Relaxed structures from a DFT study of Ge on Ga's site at the threading screw (c-type) dislocation in GaN (P63mc)

They can include metastable forms and reference structures, such as a clean host or a free molecule. Learned potentials proposed many of the starting structures, and made any amorphous part.

The defect in the dipole's cell (Ga335GeN336, net moment 1 μB), relaxed in r2SCAN:
672
Lattice="17.5781 -19.2567 2.5678 20.6375 19.2567 -2.5087 0 0 10.3674" pbc="T T T"
N 15.384 13.291 -1.378
N 16.968 10.531 -1.333
N 23.311 10.568 -1.309
N 24.894 13.333 -1.297
N 20.138 10.553 -1.242
N 18.545 13.313 -1.183
N 21.719 13.327 -1.161
N 23.29 16.096 -0.992
Ga 13.751 8.693 -0.909
Ga 26.52 8.734 -0.901
N 20.113 16.085 -0.944
Ga 15.349 11.444 -0.789
Ga 15.346 5.946 -0.656
Ga 24.922 5.994 -0.693
Ga 16.943 8.699 -0.68
Ga 23.328 8.732 -0.674
Ga 24.924 11.48 -0.739
Ga 20.136 8.717 -0.599
Ga 18.536 11.458 -0.614
Ga 21.73 11.473 -0.599
Ga 16.935 14.205 -0.561
Ga 18.544 5.961 -0.509
Ga 21.736 5.977 -0.518
Ga 20.126 14.214 -0.457
Ga 23.32 14.224 -0.512
Ga 23.336 3.242 -0.354
N 4.247 3.24 -0.251
Ga 16.957 3.211 -0.327
Ga 20.15 3.223 -0.28
Ga 18.515 16.957 -0.234
Ga 21.702 16.966 -0.224
Ga 12.2 0.461 0.02
Ga 15.389 0.466 -0.008
Ga 18.576 0.47 0.005
Ga 21.752 0.483 0.014
Ga 24.901 0.517 -0.01
N 32.806 3.213 -0.011
N 7.495 3.228 0.059
N 9.264 0.387 0.233
Ga 2.63 2.288 0.23
Ga 23.388 -2.264 0.395
Ga 5.826 2.286 0.353
Ga 34.451 2.264 0.377
N 28.263 -3.183 0.52
Ga 13.828 -2.282 0.48
N 9.052 5.947 0.506
N 31.229 5.973 0.456
Ga 31.242 2.253 0.634
N 29.581 3.22 0.607
Ga 26.573 -2.277 0.668
N 10.62 8.699 0.704
N 29.656 8.738 0.72
Ga 24.979 -5.025 0.801
N 8.948 -3.142 0.772
N 10.74 3.211 0.809
Ga 32.864 5.02 0.833
N 7.429 -5.92 0.912
Ga 12.244 -5.021 0.903
Ga 10.635 -2.242 0.934
Ga 9.05 2.383 0.872
Ga 7.393 5.029 0.875
N 28.06 5.978 0.902
N 12.222 5.941 0.976
N 13.793 8.692 1.046
Ga 10.65 -7.766 1.132
Ga 26.567 -7.79 1.094
N 26.483 8.74 1.055
Ga 28.152 -5.017 1.214
N 31.396 -3.191 1.173
Ga 8.985 7.774 1.156
N 15.392 11.434 1.164
N 24.897 11.502 1.217
N 5.812 -3.161 1.312
N 26.467 3.22 1.324
Ga 29.703 5.025 1.283
N 15.373 5.917 1.301
N 24.892 5.974 1.262
N 16.965 8.684 1.275
N 23.308 8.73 1.279
N 18.552 11.464 1.339
Ga 9.063 -4.982 1.356
N 13.802 3.135 1.439
Ga 10.583 5.021 1.394
N 18.553 5.931 1.446
N 21.729 5.949 1.437
N 20.137 8.708 1.355
N 21.722 11.485 1.355
N 16.974 14.223 1.393
N 23.306 14.256 1.443
Ga 7.477 -7.766 1.488
Ga 29.74 -7.8 1.461
N 34.519 -3.173 1.531
Ga 12.164 7.782 1.543
Ga 28.114 7.809 1.526
N 20.135 14.239 1.497
Ga 29.759 -2.269 1.589
N 16.975 3.164 1.631
N 23.33 3.181 1.602
Ga 31.335 -5.055 1.706
N 7.162 -0.369 1.661
N 20.156 3.177 1.676
Ga 13.758 10.529 1.657
Ga 26.522 10.571 1.706
N 18.543 16.994 1.719
N 21.71 17.003 1.73
Ga 5.875 -5.028 1.779
N 4.161 -0.388 1.804
N 28.284 0.205 1.836
Ga 28.08 2.244 1.751
Ga 26.522 5.08 1.796
Ga 15.348 7.778 1.844
Ga 24.926 7.821 1.836
Ga 7.396 -2.251 1.885
N 1.019 -0.408 1.853
N 32.869 -0.384 1.877
N 36.061 -0.412 1.924
N 15.417 0.394 1.948
Ga 13.753 5.024 1.871
Ga 16.953 10.522 1.898
Ga 23.332 10.565 1.921
Ga 15.373 13.246 1.856
Ga 24.927 13.322 1.931
N 12.253 0.289 1.975
N 18.595 0.417 1.961
N 21.784 0.422 1.971
N 25.001 0.399 1.954
Ga 18.546 7.788 1.997
Ga 21.739 7.806 1.995
Ga 20.14 10.547 1.988
Ga 18.543 13.286 2.047
N 29.591 -0.361 2.079
Ga 12.231 2.218 2.054
Ga 16.952 5.039 2.098
Ga 23.34 5.061 2.071
Ga 21.732 13.305 2.068
N 18.607 -16.024 2.248
Ga 4.247 -2.278 2.185
Ga 32.906 -2.3 2.172
N 2.617 2.352 2.186
Ga 20.148 5.05 2.159
Ga 23.32 16.059 2.235
N 15.393 -16.03 2.3
N 17.019 -2.337 2.278
N 20.211 -2.327 2.265
Ga 8.805 0.343 2.308
Ga 15.383 2.286 2.317
Ga 24.942 2.315 2.262
N 34.438 2.34 2.337
N 5.803 2.381 2.302
Ga 20.125 16.043 2.284
N 13.839 -2.361 2.431
N 23.415 -2.328 2.354
Ga 18.567 2.299 2.396
Ga 21.755 2.309 2.392
N 16.999 -13.29 2.498
N 20.21 -13.286 2.509
N 18.615 -5.071 2.486
N 21.812 -5.065 2.541
N 13.788 -13.291 2.643
N 18.607 -10.55 2.604
N 17.011 -7.813 2.628
N 20.213 -7.808 2.619
N 15.42 -5.079 2.582
N 26.635 -2.385 2.636
Ga 2.598 0.463 2.588
Ga 5.715 0.474 2.583
N 31.223 2.407 2.621
N 23.424 -13.292 2.693
N 15.402 -10.552 2.678
N 21.814 -10.549 2.686
Ga 17.01 -0.453 2.7
Ga 20.189 -0.445 2.703
Ga 23.38 -0.433 2.732
Ga 34.476 0.441 2.689
Ga 31.364 0.531 2.703
Ga 37.651 0.453 2.666
Ga 17.011 -16.974 2.799
N 13.813 -7.814 2.789
N 23.412 -7.808 2.763
N 25.005 -5.067 2.756
Ga 13.848 -0.459 2.752
Ga 26.569 -0.476 2.8
N 8.964 2.27 2.829
N 7.421 5.059 2.828
N 32.843 5.076 2.789
N 25.016 -10.555 2.922
N 12.2 -10.534 2.898
N 12.233 -5.089 2.855
N 10.68 -2.42 2.894
N 26.601 -7.807 3.049
Ga 18.617 -3.202 2.979
Ga 21.802 -3.192 3.022
Ga 4.2 3.212 2.975
Ga 15.413 -14.228 3.118
Ga 18.604 -14.222 3.057
Ga 21.791 -14.222 3.147
N 10.61 -7.767 3.089
Ga 15.445 -3.21 3.065
Ga 10.719 -0.534 3.105
N 9.031 7.765 3.114
Ga 17.013 -11.472 3.232
Ga 20.199 -11.468 3.24
Ga 17.028 -5.962 3.203
Ga 20.207 -5.954 3.186
N 28.2 -5.081 3.171
Ga 24.986 -3.19 3.215
Ga 32.866 3.197 3.209
N 29.628 5.037 3.242
Ga 15.429 -8.721 3.337
Ga 18.612 -8.714 3.256
Ga 21.794 -8.712 3.327
Ga 23.385 -5.953 3.323
N 9.01 -4.988 3.317
Ga 7.377 3.178 3.272
Ga 13.825 -11.47 3.377
Ga 23.383 -11.471 3.406
N 29.786 -7.808 3.417
N 7.432 -7.749 3.446
Ga 13.854 -5.973 3.379
Ga 12.303 -3.239 3.361
N 10.627 4.969 3.356
Ga 24.972 -8.718 3.547
N 29.925 -2.528 3.53
N 12.204 7.75 3.501
N 28.067 7.802 3.484
Ga 12.238 -8.703 3.561
Ga 26.553 -5.964 3.626
N 13.79 10.527 3.613
Ga 10.649 -11.464 3.666
Ga 10.655 -5.931 3.72
N 31.42 -5.103 3.656
N 5.843 -4.977 3.737
N 27.941 2.238 3.736
N 26.457 5.056 3.749
Ga 8.979 5.923 3.73
Ga 31.283 5.945 3.678
N 26.486 10.57 3.661
Ga 28.184 -3.26 3.753
N 7.428 -2.17 3.844
Ga 29.612 3.203 3.817
N 13.797 4.984 3.828
N 15.377 7.762 3.799
N 24.893 7.811 3.79
N 15.375 13.301 3.809
Ga 9.063 -8.691 3.89
Ga 28.149 -8.721 3.881
N 21.724 7.797 3.949
Ga 10.572 8.695 3.931
Ga 29.701 8.723 3.947
N 16.965 10.535 3.852
N 20.137 10.554 3.941
N 23.31 10.568 3.875
N 24.894 13.333 3.887
Ga 9.079 -3.163 3.976
N 12.243 2.176 3.999
Ga 10.566 3.136 4.002
N 23.305 5.04 4.025
N 18.553 7.779 3.95
N 18.542 13.315 4.001
N 21.718 13.328 4.023
Ga 29.75 -5.981 4.054
Ga 7.477 -5.927 4.139
N 32.979 -2.274 4.121
N 4.252 -2.231 4.141
N 16.968 5.011 4.052
N 20.14 5.027 4.112
Ga 28.105 5.976 4.136
Ga 29.759 -0.736 4.174
N 24.862 2.273 4.21
Ga 12.155 5.929 4.203
N 20.111 16.086 4.24
N 23.289 16.096 4.192
N 15.385 2.246 4.271
N 18.56 2.264 4.35
N 21.727 2.274 4.345
Ga 13.75 8.695 4.274
Ga 26.52 8.732 4.283
Ga 31.395 -3.328 4.435
Ga 15.345 11.45 4.395
Ga 24.924 11.48 4.445
Ga 5.895 -3.173 4.536
N 2.642 0.502 4.541
N 5.847 0.536 4.515
Ga 26.495 3.257 4.516
Ga 15.345 5.947 4.528
Ga 24.919 5.994 4.494
Ga 16.942 8.701 4.504
Ga 23.328 8.732 4.51
N 34.494 0.481 4.643
N 37.67 0.492 4.621
Ga 20.135 8.718 4.585
Ga 18.535 11.46 4.57
Ga 21.729 11.473 4.585
Ga 16.931 14.209 4.623
N 13.779 -0.508 4.708
N 16.981 -0.491 4.654
N 20.163 -0.483 4.657
N 23.319 -0.481 4.686
N 26.404 -0.49 4.742
N 31.318 0.41 4.662
Ga 13.745 3.198 4.661
Ga 18.543 5.963 4.674
Ga 21.734 5.979 4.665
Ga 20.124 14.215 4.727
Ga 23.319 14.224 4.672
N 17.001 -16.917 4.756
Ga 34.523 -3.232 4.757
Ga 23.326 3.244 4.83
N 18.603 -3.227 4.935
Ga 7.506 -0.402 4.9
Ga 28.018 0.509 4.905
N 4.248 3.24 4.933
Ga 16.955 3.212 4.857
Ga 20.145 3.225 4.904
Ga 18.512 16.958 4.95
N 18.602 -14.175 5.011
N 15.396 -3.231 5.022
N 21.807 -3.224 4.978
Ga 4.256 -0.448 5.038
Ga 21.7 16.966 4.96
N 15.401 -14.182 5.073
N 21.8 -14.167 5.101
N 20.214 -5.965 5.14
Ga 1.054 -0.46 5.082
Ga 32.901 -0.506 5.095
N 10.466 -0.405 5.086
N 17.005 -11.443 5.186
N 20.208 -11.439 5.193
N 18.61 -8.704 5.209
N 17.007 -5.967 5.157
N 25.013 -3.224 5.172
Ga 36.085 -0.474 5.15
Ga 12.199 0.461 5.204
Ga 15.387 0.466 5.176
Ga 18.571 0.47 5.189
Ga 21.741 0.484 5.197
Ga 24.881 0.52 5.177
N 7.495 3.229 5.243
N 32.813 3.213 5.169
N 13.802 -11.443 5.332
N 15.405 -8.705 5.291
N 21.815 -8.706 5.282
N 13.797 -5.961 5.336
N 23.419 -5.967 5.279
N 12.169 -3.204 5.324
N 23.41 -11.45 5.36
N 9.264 0.388 5.417
Ga 2.631 2.289 5.414
Ga 15.411 -16.06 5.526
Ga 18.598 -16.05 5.476
N 12.199 -8.699 5.518
N 25.016 -8.72 5.504
Ga 17.01 -2.284 5.507
Ga 20.196 -2.278 5.493
Ga 5.827 2.286 5.536
N 10.606 -11.46 5.623
N 26.618 -5.961 5.585
Ga 23.38 -2.263 5.578
Ga 34.457 2.262 5.561
N 31.23 5.969 5.636
Ga 17.008 -13.303 5.726
Ga 20.192 -13.297 5.738
N 10.591 -5.931 5.679
Ga 18.611 -5.035 5.716
N 28.238 -3.176 5.709
Ga 13.827 -2.283 5.664
N 9.052 5.948 5.69
Ga 18.606 -10.546 5.834
N 9.02 -8.694 5.846
N 28.197 -8.73 5.839
Ga 20.204 -7.789 5.849
Ga 15.427 -5.038 5.812
Ga 21.797 -5.03 5.77
Ga 26.554 -2.242 5.827
Ga 31.253 2.248 5.804
N 29.584 3.214 5.766
Ga 13.827 -13.303 5.868
Ga 23.376 -13.304 5.919
Ga 15.421 -10.548 5.907
Ga 21.792 -10.545 5.916
Ga 17.018 -7.792 5.858
N 10.62 8.703 5.887
N 29.655 8.735 5.904
Ga 13.832 -7.79 6.019
Ga 23.389 -7.79 5.993
N 29.788 -5.957 6.011
Ga 24.976 -5.023 5.986
N 8.948 -3.143 5.955
N 10.74 3.212 5.993
Ga 32.868 5.019 6.017
Ga 12.236 -10.544 6.125
N 7.429 -5.921 6.096
Ga 12.244 -5.021 6.087
Ga 10.634 -2.243 6.118
Ga 9.051 2.384 6.056
Ga 7.393 5.03 6.058
N 28.063 5.969 6.09
Ga 24.978 -10.557 6.15
N 12.222 5.943 6.159
N 13.792 8.696 6.23
N 26.484 8.737 6.238
Ga 10.649 -7.768 6.316
Ga 26.566 -7.788 6.278
Ga 8.985 7.776 6.339
N 15.388 11.444 6.348
Ga 28.147 -5.006 6.396
N 31.364 -3.164 6.369
N 24.897 5.966 6.447
N 24.897 11.501 6.4
Ga 9.062 -4.982 6.54
N 5.812 -3.161 6.495
N 26.47 3.19 6.462
Ga 29.712 5.024 6.465
N 15.373 5.919 6.485
N 16.963 8.688 6.458
N 20.137 8.709 6.539
N 23.31 8.727 6.463
N 18.55 11.467 6.523
N 21.722 11.484 6.538
Ga 29.738 -7.795 6.644
N 13.802 3.136 6.623
Ga 10.583 5.022 6.577
N 18.552 5.933 6.629
N 21.729 5.95 6.62
N 16.97 14.229 6.576
N 23.305 14.256 6.627
Ga 7.477 -7.767 6.672
N 34.512 -3.169 6.715
Ga 12.163 7.784 6.727
Ga 28.114 7.805 6.711
N 20.133 14.239 6.68
Ga 29.721 -2.195 6.759
N 7.162 -0.369 6.845
N 16.974 3.164 6.814
N 23.332 3.186 6.788
Ga 13.756 10.533 6.841
Ga 31.321 -5.04 6.89
N 28.23 0.377 6.897
Ga 28.131 2.344 6.943
N 20.155 3.179 6.86
Ga 26.522 10.569 6.889
N 18.539 16.996 6.903
N 21.708 17.004 6.914
Ga 5.875 -5.028 6.963
N 1.019 -0.408 7.037
N 4.162 -0.389 6.988
Ga 26.524 5.059 6.973
Ga 15.348 7.78 7.027
Ga 24.929 7.817 7.02
Ga 15.365 13.259 7.037
Ga 7.395 -2.251 7.069
N 32.872 -0.377 7.065
N 36.061 -0.411 7.109
N 15.417 0.394 7.132
N 18.593 0.417 7.145
N 24.978 0.42 7.143
Ga 13.753 5.025 7.054
Ga 16.95 10.527 7.081
Ga 23.332 10.564 7.105
Ga 24.927 13.321 7.115
N 12.253 0.29 7.159
N 21.779 0.425 7.156
Ga 12.231 2.218 7.238
Ga 18.545 7.79 7.181
Ga 21.738 7.807 7.179
Ga 20.139 10.548 7.172
Ga 18.539 13.289 7.23
N 29.5 -0.269 7.28
Ga 16.952 5.04 7.281
Ga 20.147 5.051 7.343
Ga 23.339 5.063 7.257
Ga 21.731 13.305 7.252
N 18.609 -16.023 7.432
Ga 4.246 -2.278 7.369
N 20.211 -2.326 7.449
Ga 32.897 -2.293 7.355
Ga 24.948 2.326 7.45
N 2.618 2.352 7.37
Ga 23.319 16.06 7.419
N 15.396 -16.03 7.483
N 17.019 -2.337 7.462
N 23.414 -2.32 7.537
Ga 8.805 0.343 7.492
Ga 15.383 2.287 7.501
N 34.443 2.343 7.521
N 5.804 2.38 7.486
Ga 20.123 16.044 7.467
N 13.838 -2.361 7.615
Ga 18.567 2.3 7.58
Ga 21.756 2.311 7.575
N 17 -13.29 7.681
N 20.211 -13.285 7.693
N 18.615 -5.071 7.67
N 21.814 -5.062 7.725
N 13.789 -13.291 7.825
N 18.608 -10.549 7.788
N 17.011 -7.813 7.811
N 20.214 -7.807 7.803
N 15.42 -5.08 7.765
N 26.643 -2.317 7.806
Ga 2.598 0.462 7.772
Ga 5.715 0.474 7.766
N 31.235 2.43 7.791
N 23.425 -13.29 7.877
N 15.402 -10.552 7.861
N 21.816 -10.546 7.87
N 23.415 -7.8 7.948
N 25.012 -5.045 7.941
Ga 13.848 -0.459 7.935
Ga 17.009 -0.453 7.883
Ga 20.188 -0.444 7.887
Ga 23.377 -0.427 7.916
Ga 26.595 -0.395 7.917
Ga 34.477 0.444 7.876
Ga 37.651 0.454 7.851
Ga 31.36 0.555 7.866
Ga 17.013 -16.973 7.982
N 13.813 -7.814 7.972
N 12.233 -5.089 8.039
N 8.964 2.269 8.012
N 7.422 5.059 8.012
N 32.85 5.084 7.973
N 25.017 -10.551 8.107
N 12.2 -10.535 8.081
N 10.68 -2.42 8.078
Ga 18.605 -14.221 8.24
N 26.603 -7.797 8.234
Ga 15.445 -3.21 8.249
Ga 18.618 -3.201 8.163
Ga 21.805 -3.188 8.205
Ga 4.201 3.212 8.159
Ga 15.414 -14.228 8.301
Ga 21.792 -14.221 8.331
N 10.609 -7.768 8.273
Ga 10.718 -0.534 8.289
N 9.031 7.764 8.297
Ga 17.014 -11.472 8.416
Ga 20.201 -11.467 8.423
Ga 18.613 -8.713 8.439
Ga 17.028 -5.961 8.386
Ga 20.209 -5.952 8.369
N 28.202 -5.055 8.355
Ga 25.003 -3.159 8.387
Ga 32.873 3.204 8.393
N 29.646 5.062 8.424
Ga 15.429 -8.72 8.52
Ga 21.797 -8.708 8.511
Ga 23.391 -5.942 8.504
N 9.009 -4.989 8.501
Ga 12.303 -3.24 8.544
Ga 7.377 3.178 8.455
N 10.628 4.969 8.539
Ga 13.825 -11.47 8.561
Ga 23.384 -11.469 8.59
N 7.432 -7.75 8.629
N 29.785 -7.799 8.601
Ga 13.854 -5.973 8.563
Ga 12.238 -8.703 8.745
Ga 24.975 -8.713 8.731
N 29.91 -2.435 8.719
N 12.205 7.75 8.685
N 28.067 7.807 8.667
Ga 10.649 -11.465 8.848
Ga 26.557 -5.951 8.808
N 31.407 -5.077 8.838
N 27.968 2.343 8.848
N 13.792 10.524 8.797
N 26.487 10.571 8.845
Ga 10.655 -5.932 8.903
N 5.843 -4.977 8.921
Ga 28.184 -3.228 8.921
N 26.456 5.055 8.928
Ga 8.979 5.922 8.914
Ga 31.293 5.959 8.864
N 7.428 -2.17 9.028
Ga 29.633 3.236 9.018
N 13.798 4.984 9.012
N 15.378 7.761 8.983
N 24.893 7.812 8.973
Ga 9.062 -8.693 9.073
Ga 28.15 -8.717 9.065
N 18.555 7.778 9.134
N 21.725 7.796 9.133
Ga 10.572 8.694 9.115
Ga 29.702 8.725 9.131
Ga 29.747 -5.971 9.239
Ga 9.079 -3.164 9.16
N 12.244 2.176 9.183
Ga 10.567 3.135 9.185
N 16.969 5.01 9.236
N 23.307 5.039 9.21
Ga 7.477 -5.928 9.323
N 32.975 -2.262 9.302
N 4.251 -2.231 9.325
Ga 29.704 -0.641 9.335
N 20.142 5.025 9.296
Ga 28.105 5.979 9.313
N 24.889 2.279 9.405
Ga 12.155 5.928 9.386
N 15.387 2.246 9.455
N 18.564 2.264 9.534
N 21.736 2.273 9.528
Ga 31.379 -3.295 9.605
Ga 5.894 -3.174 9.72
N 2.64 0.502 9.724
N 5.846 0.535 9.699
Ga 26.526 3.261 9.728
N 16.984 -0.49 9.838
N 20.171 -0.482 9.842
N 31.285 0.426 9.831
N 34.479 0.482 9.829
N 37.664 0.491 9.805
Ga 13.746 3.197 9.845
N 17.004 -16.917 9.94
Ga 34.516 -3.227 9.941
N 13.78 -0.508 9.892
N 23.338 -0.479 9.871
N 26.452 -0.48 9.901
N 18.606 -3.226 10.118
Ga 7.506 -0.402 10.083
N 18.603 -14.175 10.195
N 15.397 -3.23 10.205
N 21.813 -3.222 10.162
Ga 4.254 -0.448 10.221
Ge 27.969 0.561 10.248
N 15.404 -14.18 10.256
N 21.801 -14.167 10.284
N 17.009 -5.966 10.34
N 20.216 -5.964 10.324
Ga 1.05 -0.46 10.265
Ga 32.874 -0.499 10.273
Ga 36.075 -0.473 10.333
N 10.466 -0.405 10.27
N 17.006 -11.442 10.37
N 20.209 -11.438 10.376
N 18.611 -8.703 10.393
N 25.028 -3.217 10.351
N 13.805 -11.44 10.516
N 23.411 -11.45 10.544
N 15.406 -8.703 10.474
N 21.816 -8.705 10.465
N 13.799 -5.96 10.519
N 23.422 -5.964 10.461
N 12.169 -3.203 10.508
Ga 15.414 -16.059 10.709
Ga 18.599 -16.05 10.66
N 12.201 -8.695 10.701
N 25.017 -8.719 10.687
Ga 17.011 -2.283 10.691
Ga 20.2 -2.278 10.676
N 10.611 -11.45 10.804
N 26.622 -5.961 10.767
Ga 17.01 -13.302 10.91
Ga 20.193 -13.296 10.922
N 10.592 -5.93 10.863
Ga 18.613 -5.034 10.899
Ga 18.607 -10.545 11.018
N 9.02 -8.692 11.03
N 28.198 -8.731 11.022
Ga 17.019 -7.791 11.042
Ga 20.205 -7.788 11.033
Ga 15.428 -5.037 10.996
Ga 21.799 -5.029 10.954
Ga 13.831 -13.299 11.053
Ga 23.376 -13.304 11.103
Ga 15.423 -10.546 11.091
Ga 21.792 -10.545 11.099
Ga 13.834 -7.788 11.203
Ga 23.39 -7.789 11.176
N 29.794 -5.962 11.195
Ga 24.978 -10.557 11.334
Ga 12.24 -10.539 11.309
